Relaxed structures: amorphous In65Zn25Hf10 oxide

A learned potential made each cell by melting and quenching, and DFT then relaxed it at 0 K.

A cell of the glass, with its volume free (Hf4In26O57Zn10), relaxed in r2SCAN+rVV10:
97
Lattice="10.8386 0 0 0 10.8386 0 0 0 10.8386" pbc="T T T"
In 2.371 9.695 0.118
O 8.604 3.868 0.356
In 10.181 8.601 0.416
O 0.401 10.493 0.351
In 4.381 1.481 0.458
O 6.11 5.774 0.503
O 0.304 5.127 0.726
Hf 6.4 7.664 0.656
Zn 1.087 3.286 0.815
O 3.352 5.79 0.762
O 8.505 7.314 0.79
O 1.461 7.915 0.886
O 4.328 8.527 0.977
Zn 6.843 4.007 1.08
In 9.769 0.865 1.408
O 2.963 2.894 1.435
O 3.138 0.105 1.591
O 5.837 0.675 1.781
Hf 3.08 7.32 2.184
O 6.663 8.871 2.243
O 9.7 9.74 2.19
O 0.353 2.2 2.286
In 3.91 4.488 2.494
Zn 0.085 5.978 2.482
O 8.425 1.949 2.644
In 4.822 9.941 2.659
O 5.851 3.747 2.75
In 2.384 1.577 3.058
O 1.967 5.892 3.057
O 4.68 6.479 3.092
In 6.435 1.862 3.34
In 8.292 8.816 3.445
O 10.155 7.49 3.546
O 2.454 8.755 3.481
In 9.805 2.998 3.677
In 0.408 9.295 3.834
O 10.464 4.858 4.03
O 2.754 3.524 4.088
O 1.197 0.379 4.214
O 4.347 1.206 4.199
O 4.988 9.15 4.64
O 7.487 7.387 4.737
O 9.419 10.047 4.847
In 1.676 5.168 4.993
In 5.521 6.727 4.965
O 7.002 1.235 5.233
In 9.334 6.538 5.312
In 4.13 2.953 5.549
In 3.054 8.737 5.561
O 10.002 2.454 5.663
O 3.209 6.625 5.695
O 5.231 4.706 5.832
In 0.17 0.563 5.976
O 8.366 4.805 5.987
In 5.48 10.836 5.952
O 1.067 9.151 6.066
O 0.332 5.982 6.37
Zn 8.271 1.871 6.506
Zn 8.629 9.674 6.562
Zn 10.074 4.232 6.684
O 2.554 4.008 6.783
O 4.597 1.617 7.027
O 9.408 7.946 6.991
O 5.469 6.868 7.166
O 4.057 9.694 7.17
In 6.878 5.006 7.395
O 6.902 9.969 7.364
O 9.512 0.469 7.51
O 1.439 1.276 7.452
Hf 3.672 5.63 7.503
In 0.633 7.76 7.648
Zn 5.498 8.6 7.992
Zn 3.068 0.247 8.12
O 7.516 2.831 8.062
O 10.632 3.873 8.426
O 2.516 7.035 8.418
O 5.125 4.532 8.482
Hf 1.706 2.966 8.586
In 5.484 2.389 8.742
Zn 8.413 7.735 8.664
O 8.074 5.882 8.85
O 1.713 9.754 8.978
In 10.782 0.157 9.193
O 2.671 4.589 9.314
O 3.2 1.774 9.448
In 9.135 2.831 9.484
O 9.183 9.347 9.507
In 7.387 10.494 9.468
O 10.709 7.1 9.612
O 5.546 0.491 9.672
O 6.526 8.469 9.674
O 0.467 2.195 10.103
In 1.704 6.209 10.28
O 8.799 0.982 10.359
Zn 4.595 4.861 10.383
In 9.292 5.678 10.517
O 5.502 3.14 10.734

A cell of the glass, with its volume free (Hf4In26O57Zn10), relaxed in r2SCAN+rVV10:
97
Lattice="10.7806 0 0 0 10.7806 0 0 0 10.7806" pbc="T T T"
O 10.098 9.819 0.027
Hf 2.548 4.687 0.202
Zn 9.638 3.59 0.269
O 4.052 6.002 0.365
O 9.317 7.041 0.419
In 1.056 0.245 0.717
O 7.509 10.696 0.665
O 10.211 1.683 0.879
In 3.261 7.828 0.876
O 0.656 4.343 1.034
O 2.468 1.899 1.151
Zn 7.395 6.097 1.206
O 6.748 8.068 1.194
In 8.685 8.913 1.416
O 5.976 2.702 1.462
O 8.677 4.618 1.685
O 1.214 7.285 1.856
Zn 6.774 0.939 2.164
In 10.306 5.917 2.184
O 3.09 4.262 2.337
In 4.187 2.243 2.489
Zn 9.432 1.194 2.602
In 1.264 3.076 2.633
O 6.06 5.649 2.639
O 4.004 8.234 2.726
O 1.348 10.281 2.656
O 5.061 0.366 2.803
Zn 7.172 3.91 2.823
O 9.158 10.146 3.02
O 9.07 7.381 3.123
In 5.985 7.672 3.19
O 7.875 2.027 3.363
In 1.995 8.324 3.562
O 0.251 4.643 3.812
O 0.009 1.854 3.878
In 4.37 5.194 3.942
O 2.641 1.867 4.057
O 5.212 3.263 4.106
O 6.869 9.241 4.262
Hf 1.427 0.296 4.506
Hf 8.965 8.802 4.518
O 7.863 4.35 4.721
O 2.748 6.689 4.707
In 5.041 10.251 4.682
O 0.323 8.969 4.84
O 2.999 9.838 4.904
Zn 6.869 2.487 5.033
In 9.673 3.363 4.961
O 5.458 6.66 5.128
In 1.53 5.074 5.402
Zn 3.902 2.384 5.465
O 5.564 1.192 5.779
O 3.401 4.293 5.823
Zn 7.249 5.857 5.763
O 8.211 7.516 5.935
O 8.442 2.219 6.335
O 0.808 0.66 6.422
In 3.9 7.561 6.375
O 0.41 3.545 6.545
O 9.194 9.726 6.497
O 0.595 6.375 6.619
Zn 9.57 0.737 6.824
O 5.201 9.29 6.77
In 0.282 8.427 6.893
In 7.271 8.939 7.165
O 3.322 1.962 7.388
O 2.318 8.578 7.492
O 7.693 5.299 7.566
In 5.576 1.003 7.815
Hf 1.221 2.069 7.844
In 3.988 3.992 7.882
O 4.221 6.069 7.886
In 8.338 3.412 8.073
O 5.963 3.04 8.201
In 0.601 5.456 8.427
O 10.084 1.646 8.521
O 10.237 7.613 8.648
O 7.273 10.68 8.571
O 1.875 3.828 8.929
In 3.051 9.796 8.939
O 6.994 7.94 9.012
In 8.497 6.427 9.151
O 9.71 4.636 9.307
O 1.816 0.779 9.399
In 5.304 6.634 9.514
O 4.637 0.349 9.583
In 8.935 0.713 10.046
O 8.058 2.629 10.032
O 4.467 8.504 9.989
O 4.071 3.548 10.093
O 1.648 6.291 10.058
Zn 3.37 1.741 10.172
O 6.812 5.416 10.245
In 6.209 9.61 10.261
In 6.175 3.427 10.369
In 0.36 7.929 10.53
O 2.019 9.236 10.721

A cell of the glass, with its volume free (Hf4In26O57Zn10), relaxed in r2SCAN+rVV10:
97
Lattice="10.7666 0 0 0 10.7666 0 0 0 10.7666" pbc="T T T"
O 1.32 3.16 0.046
O 9.475 4.822 0.056
O 1.142 5.573 0.193
O 3.722 0.936 0.271
O 5.623 8.817 0.354
In 7.961 3.611 0.667
In 7.737 9.062 0.697
Hf 0.827 9.466 0.757
In 10.167 6.448 1.147
O 9.303 2.092 1.206
O 4.219 3.627 1.151
Zn 5.022 5.74 1.176
O 6.551 2.004 1.293
O 9.575 10.015 1.447
Hf 2.27 4.245 1.506
O 3.069 6.16 1.546
O 6.784 4.757 1.889
Zn 3.144 0.767 2.133
O 8.535 7.342 2.166
Zn 5.196 8.611 2.214
Zn 10.509 3.051 2.487
O 0.311 4.91 2.55
O 0.607 7.835 2.475
O 1.504 10.448 2.452
O 6.874 9.962 2.64
In 8.265 0.795 2.655
O 1.67 2.5 2.66
O 5.431 6.817 2.846
In 5.561 3.228 2.921
Zn 9.618 8.63 3.101
O 4.022 9.81 3.128
In 7.329 6.133 3.414
O 4.179 1.72 3.544
O 3.158 4.632 3.631
In 1.575 6.182 3.604
O 9.606 2.013 3.841
Zn 2.37 9.054 3.77
In 0.34 0.559 3.976
O 6.823 1.743 3.952
In 5.525 0.068 4.151
O 9.328 10.073 4.262
In 2.607 2.794 4.537
O 6.211 4.539 4.53
O 2.796 7.397 4.702
In 4.549 6.052 4.754
O 8.517 6.675 5.051
O 1.111 9.663 5.154
O 5.642 7.763 5.44
O 1.169 1.594 5.627
In 7.446 2.756 5.577
O 1.12 5.32 5.615
O 5.382 0.033 6.237
In 9.944 5.696 6.154
In 9.804 9.459 6.172
O 3.577 3.006 6.286
O 9.088 3.755 6.359
Zn 7.162 7.247 6.448
O 8.265 1.059 6.707
O 3.803 5.717 6.747
Zn 4.713 8.856 6.689
In 2.023 7.036 6.771
In 1.864 10.499 6.914
In 10.222 2.01 7.044
O 10.703 7.671 6.959
Zn 2.342 4.23 7.145
O 6.275 3.26 7.238
O 8.212 8.723 7.305
In 4.731 1.748 7.399
O 2.925 8.751 7.422
O 10.681 10.759 7.618
O 6.798 5.991 7.913
In 7.146 10.498 7.971
O 1.075 3.042 8.105
In 5.012 4.871 8.239
O 3.171 0.517 8.291
In 7.965 4.208 8.297
O 9.676 5.544 8.277
O 5.617 8.989 8.426
O 1.747 5.746 8.531
In 9.448 7.672 8.785
O 9.452 2.775 9.064
O 3.972 3.161 9.075
O 5.743 0.921 9.15
Hf 0.275 4.444 9.484
Zn 6.182 7.394 9.461
In 2.197 1.779 9.608
In 4.319 9.942 9.823
O 8.234 10.347 9.779
O 6.589 3.78 9.861
O 4.669 6.172 9.959
In 9.622 0.987 10.2
O 7.964 7.422 10.185
In 2.659 6.836 10.261
O 0.795 0.319 10.356
O 10.698 7.995 10.444
Hf 5.243 2.341 10.557
O 2.625 8.882 10.672

A cell of the glass, with its volume free (Hf4In26O57Zn10), relaxed in r2SCAN+rVV10:
97
Lattice="10.7622 0 0 0 10.7622 0 0 0 10.7622" pbc="T T T"
In 7.913 7.537 0.035
O 0.675 0.341 0.184
O 0.444 3.634 0.203
O 9.962 8.404 0.293
Zn 4.865 3.786 0.628
O 7.552 5.543 0.579
Zn 9.737 10.376 0.757
In 1.728 1.971 1.023
O 3.034 3.652 1.042
In 4.058 10.557 1.049
In 7.408 2.102 1.305
In 0.819 7.697 1.288
O 4.161 6.312 1.768
In 10.209 4.369 1.906
Zn 6.129 5.84 1.894
O 5.807 0.929 2.036
O 7.733 8.148 2.016
O 8.528 0.317 2.11
O 5.015 9.064 2.092
O 6.076 3.685 2.246
O 0.88 5.896 2.216
O 2.149 8.871 2.342
O 2.98 0.99 2.606
O 8.798 2.971 2.706
O 0.96 3.156 2.729
In 2.599 4.894 2.683
In 6.783 9.929 2.704
O 9.082 5.689 3.084
In 3.821 7.906 3.232
Zn 9.375 1.291 3.576
In 5.021 2.039 3.658
Hf 8.599 7.499 3.747
Zn 1.131 9.762 3.706
O 6.416 6.153 3.825
O 10.322 8.486 3.76
In 7.68 4.326 3.883
O 3.602 3.554 3.974
In 1.878 2.105 4.174
O 3.138 6.254 4.302
O 0.3 0.653 4.373
O 7.344 9.054 4.533
O 5.493 0.365 4.874
In 4.853 5.055 4.964
O 6.158 3.351 5.066
O 8.454 1.441 5.316
O 4.351 8.426 5.259
O 1.857 9.148 5.547
Zn 6.182 7.907 5.702
O 2.967 1.518 5.812
O 0.793 3.186 5.85
O 8.665 4.456 5.785
O 8.867 7.249 5.799
In 3.74 10.372 5.853
In 10.651 8.437 5.957
In 7.28 10.615 6.05
Zn 10.565 4.802 6.244
In 2.834 7.139 6.28
In 10.468 1.207 6.414
O 6.023 6.161 6.509
O 3.412 4.943 6.593
O 0.798 6.572 6.602
In 7.502 2.914 6.691
O 9.463 10.061 6.73
Hf 2.47 3.064 7.161
In 8.078 6.002 7.292
O 6.484 9.123 7.299
O 6.611 1.257 7.745
O 9.223 2.152 7.824
O 1.183 1.414 8.033
O 3.883 10.539 7.957
O 4.245 2.957 8.055
In 4.908 5.236 8.09
O 3.903 7.398 8.125
O 6.928 4.408 8.201
O 9.858 5.045 8.21
O 0.691 8.823 8.372
O 1.553 4.148 8.557
In 0.363 6.649 8.733
In 9.461 9.329 8.704
O 8.797 7.361 8.824
Hf 5.15 9.008 8.775
Hf 4.963 1.414 9.084
In 10.443 3.174 9.13
Zn 8.017 1.268 9.172
In 1.925 10.482 9.234
Zn 7.404 4.182 10.028
O 4.27 5.133 10.011
O 5.92 7.63 10.029
O 8.42 10.399 10.022
O 5.608 10.505 10.056
O 3.252 1.19 10.338
Zn 2.217 4.611 10.302
O 3.304 9.123 10.309
O 6.003 2.591 10.374
O 8.64 2.688 10.43
O 1.669 6.581 10.354
In 3.828 7.104 10.577

A cell of the glass, with its volume free (Hf4In26O57Zn10), relaxed in r2SCAN+rVV10:
97
Lattice="10.8927 0 0 0 10.8927 0 0 0 10.8927" pbc="T T T"
O 1.434 3.687 0.123
O 4.384 4.002 0.112
In 4.625 10.688 0.183
O 9.859 6.894 0.501
O 6.336 9.38 0.485
O 10.078 1.6 0.721
O 7.009 4.186 0.694
O 9.05 9.607 0.983
In 5.62 2.567 1.216
In 2.825 4.901 1.31
O 1.555 0.769 1.403
O 3.57 9.09 1.431
O 7.548 1.524 1.493
O 7.236 7.007 1.649
In 5.24 7.873 1.58
O 0.966 8.713 1.733
Zn 7.405 10.481 1.702
In 10.765 10.462 1.656
O 4.652 0.886 1.915
O 0.926 5.506 2.055
O 4.485 5.939 2.239
Zn 10.848 7.135 2.249
In 6.522 5.139 2.613
In 9.235 2.08 2.697
In 2.902 1.366 2.887
O 2.456 3.436 3.025
O 5.802 3.31 3.148
Zn 2.436 9.022 3.055
O 9.779 3.855 3.538
O 7.472 9.775 3.468
O 10.245 0.346 3.602
Zn 0.754 4.382 3.629
In 7.818 7.675 3.739
O 9.866 7.388 3.848
O 5.537 7.854 3.87
Zn 4.015 6.524 4.125
O 2.295 10.657 4.137
O 2.422 7.595 4.336
O 7.411 5.625 4.407
O 8.172 1.845 4.492
O 4.08 1.746 4.724
In 6.107 2.025 4.776
Zn 3.135 3.482 4.931
In 8.469 10.672 5.044
In 0.705 0.54 5.27
In 8.563 3.97 5.28
O 4.064 5.057 5.343
O 0.785 4.981 5.558
In 5.9 8.986 5.624
O 1.566 2.373 5.728
In 10.385 6.597 5.666
O 8.022 8.617 5.781
Zn 3.698 0.319 5.891
O 6.485 0.21 5.962
O 6.761 3.395 6.214
In 2.315 8.298 6.261
O 4.091 9.421 6.435
In 5.718 5.11 6.525
O 9.918 0.086 6.554
O 8.749 5.902 6.837
O 0.292 8.077 6.761
O 9.78 3.342 6.893
O 1.643 10.366 6.889
O 5.873 7.104 6.969
Hf 0.959 3.67 7.192
O 4.297 1.173 7.707
In 7.832 7.679 7.69
Zn 9.667 1.641 7.764
O 2.95 7.324 7.962
In 6.33 0.498 8.136
O 2.773 3.979 8.056
In 10.661 9.581 8.069
Zn 9.268 4.804 8.313
O 6.412 9.325 8.266
O 0.365 5.208 8.525
In 2.564 0.159 8.572
O 0.622 1.942 8.574
O 5.62 4.435 8.565
In 4.757 8.1 8.579
O 8.179 1.197 8.81
Zn 2.305 5.762 8.781
In 4.197 2.867 9.117
O 9.122 8.635 9.053
O 7.526 6.557 9.559
O 3.633 9.565 9.626
O 0.926 10.082 9.77
O 9.361 3.95 9.998
O 5.757 1.506 10.109
O 2.974 1.423 10.177
Hf 6.042 5.367 10.226
O 4.9 6.97 10.419
In 8.26 2.301 10.546
Hf 1.008 1.869 10.624
O 1.998 6.416 10.627
In 0.047 5.255 10.743
In 2.096 8.497 10.809
Hf 8.352 8.021 10.882

A cell of the glass, with its volume free (Hf4In26O57Zn10), relaxed in r2SCAN+rVV10:
97
Lattice="10.8484 0 0 0 10.8484 0 0 0 10.8484" pbc="T T T"
O 4.018 6.659 0.105
O 7.749 10.492 0.417
O 8.487 2.686 0.628
O 1.749 9.119 0.63
Zn 4.49 1.922 0.694
O 8.76 5.84 0.724
O 1.165 6.012 0.857
In 5.744 7.397 1.196
O 3.162 0.625 1.27
In 1.599 3.731 1.271
In 7.385 4.344 1.278
In 8.793 8.94 1.382
In 2.566 7.414 1.541
In 1.029 0.171 1.612
O 0.42 2.107 1.648
O 3.553 4.148 1.557
In 7.415 1.214 1.727
O 5.895 2.749 1.784
O 4.25 8.81 1.751
In 10.288 5.812 2.108
O 6.081 5.681 2.372
O 10.218 9.989 2.483
O 7.163 8.327 2.611
O 6.166 0.018 2.965
O 0.635 4.432 3.073
O 8.591 4.732 3.132
O 9.799 7.529 3.094
In 3.991 10.707 3.05
Zn 10.375 2.714 3.219
In 4.599 3.709 3.305
O 8.576 1.952 3.375
O 2.002 7.561 3.572
O 1.792 10.402 3.567
In 7.7 6.581 3.731
O 3.676 1.846 3.878
Hf 0.291 8.897 4.007
Hf 6.482 9.405 4.329
Zn 9.085 0.719 4.728
In 7.856 3.542 4.724
In 3.618 7.109 4.835
O 5.686 7.24 4.759
O 4.516 9.557 4.76
O 0.548 2.424 4.913
O 5.844 3.734 4.942
Zn 1.45 4.379 4.867
O 3.353 4.938 4.869
In 2.154 1.195 5.105
O 7.931 8.164 5.253
O 10.259 10.217 5.256
O 7.465 10.692 5.55
O 8.117 5.443 5.713
O 0.06 7.746 5.812
O 8.718 2.252 6.066
O 2.235 10.465 6.416
O 0.424 4.663 6.451
In 4.527 3.99 6.578
In 6.686 6.762 6.573
Zn 10.444 2.893 6.675
In 9.877 6.131 6.682
O 3.279 7.925 6.729
In 9.039 9.273 6.738
Zn 4.081 9.798 6.674
O 3.058 2.507 7.016
Zn 1.413 8.545 6.994
In 7.266 1.172 7.256
O 5.144 5.812 7.537
O 5.458 10.742 7.639
Zn 1.164 0.404 7.843
O 5.799 2.72 7.803
O 8.225 7.461 7.78
O 10.813 9.618 7.933
O 0.395 2.065 8.206
O 7.998 10.254 8.295
In 4.194 1.32 8.502
Zn 1.964 3.213 8.644
In 3.742 7.095 8.644
O 8.395 2.25 8.746
O 9.926 5.645 8.721
O 2.815 5.124 8.882
O 1.647 7.702 8.994
O 2.574 10.749 9.134
Zn 7.067 3.432 9.181
O 4.836 8.743 9.365
In 0.905 5.772 9.607
Hf 6.602 9.873 9.633
In 8.502 6.754 9.751
Hf 0.476 9.282 9.846
O 3.597 2.734 9.968
In 10.011 2.137 10.093
O 0.704 3.713 10.232
O 6.378 4.805 10.238
O 5.335 0.492 10.327
In 4.298 4.647 10.436
O 10.809 0.225 10.539
O 7.093 8.062 10.599
O 9.901 8.177 10.596
In 3.65 9.913 10.718
